Relaxed structures: GaAs/Zn0.375Mg0.625S0.5Se0.5 on GaAs(110)

Each layer is strained to the substrate's lattice, and an alloy is one quasirandom cell.

Bulk Zn0.375Mg0.625S0.5Se0.5, strained in its (110) plane (10 Mg, 8 S, 8 Se and 6 Zn atoms), relaxed in r2SCAN+rVV10:
32
Lattice="7.9917 0 0 0 11.302 0 0 0 8.0882" pbc="T T T"
Mg 4.054 0.085 0.92
Se 5.955 4.161 0.922
Mg 0.001 5.683 0.927
Zn 7.956 0.122 0.998
Se 2.025 4.113 0.989
Zn 3.978 5.59 1.002
Se 1.94 9.987 1
S 6.069 10.025 0.986
S 0.029 1.374 2.984
Zn 1.936 2.72 3.018
Se 4.034 7.013 3.002
Mg 5.988 8.667 3.018
Se 3.963 1.369 3.104
Mg 6.053 2.801 3.073
Se 7.97 7.079 3.058
Mg 2.025 8.567 3.114
Mg 0.005 0.079 5.078
Se 1.957 4.072 5.064
S 6.03 4.105 5.125
Mg 4.054 5.511 5.079
Mg 7.931 5.614 5.135
S 2.034 9.986 5.1
S 5.952 9.999 5.084
Zn 3.984 11.295 5.125
S 4.01 1.428 6.982
Zn 5.984 2.73 7.016
S 7.968 7.104 7.047
Mg 1.945 8.51 7.037
S 7.972 1.436 7.133
Zn 2.002 2.676 7.076
Se 4.011 7.039 7.117
Mg 6.043 8.589 7.097

A superlattice of the two layers (32 As, 32 Ga, 20 Mg, 16 S, 16 Se and 12 Zn atoms), relaxed in r2SCAN:
128
Lattice="7.9917 0 0 0 11.302 0 0 0 32.1598" pbc="T T T"
As 1.996 4.25 0.926
As 5.995 4.252 0.936
Ga 3.999 0.068 1.028
Ga 7.991 5.653 1.019
As 1.99 10.008 0.955
As 6.001 10.001 0.951
Ga 7.987 0.087 1.05
Ga 3.996 5.631 1.055
As 0.002 7.18 2.935
As 3.994 7.183 2.949
Ga 1.997 8.618 2.948
Ga 5.996 8.612 2.947
As 0.001 1.55 2.996
As 3.995 1.55 2.967
Ga 1.996 2.96 2.991
Ga 5.996 2.955 2.993
Ga 3.997 0.107 4.948
Ga 0 0.103 4.972
As 2 4.372 4.984
As 5.993 4.374 4.979
Ga 0.001 5.783 4.953
Ga 3.996 5.789 4.971
As 2 9.992 4.974
As 5.993 9.991 4.974
As 3.997 1.529 6.945
As 0 1.529 6.966
Ga 1.999 2.943 6.972
Ga 5.994 2.945 6.965
As 0.001 7.189 6.959
As 3.997 7.189 6.978
Ga 1.999 8.598 6.98
Ga 5.995 8.601 6.986
Ga 0.001 0.128 8.974
Ga 3.997 0.128 8.95
As 1.997 4.355 8.975
As 5.997 4.356 8.966
Ga 0.001 5.769 8.951
Ga 3.997 5.766 8.97
As 1.999 10.017 8.971
As 5.994 10.016 8.984
As 3.996 1.543 10.941
As 0.003 7.187 10.943
As 0.001 1.534 10.98
Ga 1.997 2.955 10.985
Ga 5.996 2.95 10.968
As 3.995 7.18 10.971
Ga 2 8.599 10.965
Ga 5.994 8.594 10.981
Ga 3.999 0.142 12.937
Ga 7.99 0.121 12.983
As 1.993 4.377 12.99
As 6 4.379 12.96
Ga 4 5.79 12.989
Ga 7.99 5.8 12.952
As 2.007 10.021 12.958
As 5.986 10.015 12.983
As 4.004 1.49 14.948
Ga 2.003 2.849 14.901
Ga 5.989 2.864 14.866
Ga 1.989 8.512 14.873
Ga 6.011 8.539 14.935
As 7.983 1.479 15.011
As 0 7.145 14.971
As 3.999 7.144 15.026
Zn 3.977 5.662 16.943
S 6.08 9.845 16.948
Zn 7.944 0.031 16.954
Se 5.937 4.161 16.988
Mg 0.014 5.633 17.035
Se 1.929 9.843 16.964
Mg 4.066 11.22 16.959
Se 2.053 4.103 17.055
S 0.031 1.244 18.991
Zn 1.948 2.583 19.02
Se 4.027 6.931 19.048
Mg 5.987 8.542 19.038
Se 3.973 1.23 19.127
Mg 6.057 2.677 19.081
Mg 2.019 8.46 19.117
Se 7.97 6.988 19.173
Se 1.957 3.948 21.063
S 6.021 3.979 21.133
Mg 4.05 5.387 21.077
S 2.035 9.879 21.098
S 5.956 9.894 21.085
Mg 0.01 11.261 21.085
Mg 7.923 5.475 21.202
Zn 3.986 11.187 21.168
S 4.009 1.313 23.025
Zn 5.984 2.62 23.038
Mg 1.945 8.387 23.017
S 7.969 1.32 23.132
Zn 1.997 2.563 23.08
Se 4.01 6.921 23.103
S 7.967 6.983 23.096
Mg 6.04 8.467 23.076
Se 5.961 4.054 25.032
Mg 4.053 11.253 25.039
Se 2.021 4.008 25.073
Zn 3.979 5.479 25.075
Mg 0.003 5.58 25.073
Se 1.937 9.863 25.068
S 6.065 9.893 25.057
Zn 7.949 11.296 25.074
S 0.027 1.251 27.057
Zn 1.935 2.591 27.079
Se 4.021 6.911 27.072
Mg 5.982 8.546 27.089
Se 3.965 1.246 27.22
Mg 6.056 2.675 27.168
Se 7.965 6.968 27.209
Mg 2.013 8.465 27.184
Se 1.957 3.938 29.116
Mg 4.045 5.36 29.099
S 5.959 9.913 29.117
S 6.018 3.972 29.211
S 2.031 9.886 29.163
Mg 0.014 11.281 29.161
Mg 7.929 5.453 29.255
Zn 3.983 11.199 29.271
Se 4.001 6.937 31.106
Mg 1.941 8.428 31.103
Mg 6.044 8.454 31.069
S 4.003 1.334 31.164
S 7.982 1.381 31.207
Zn 2.011 2.673 31.225
Zn 5.977 2.715 31.211
S 7.981 6.954 31.18
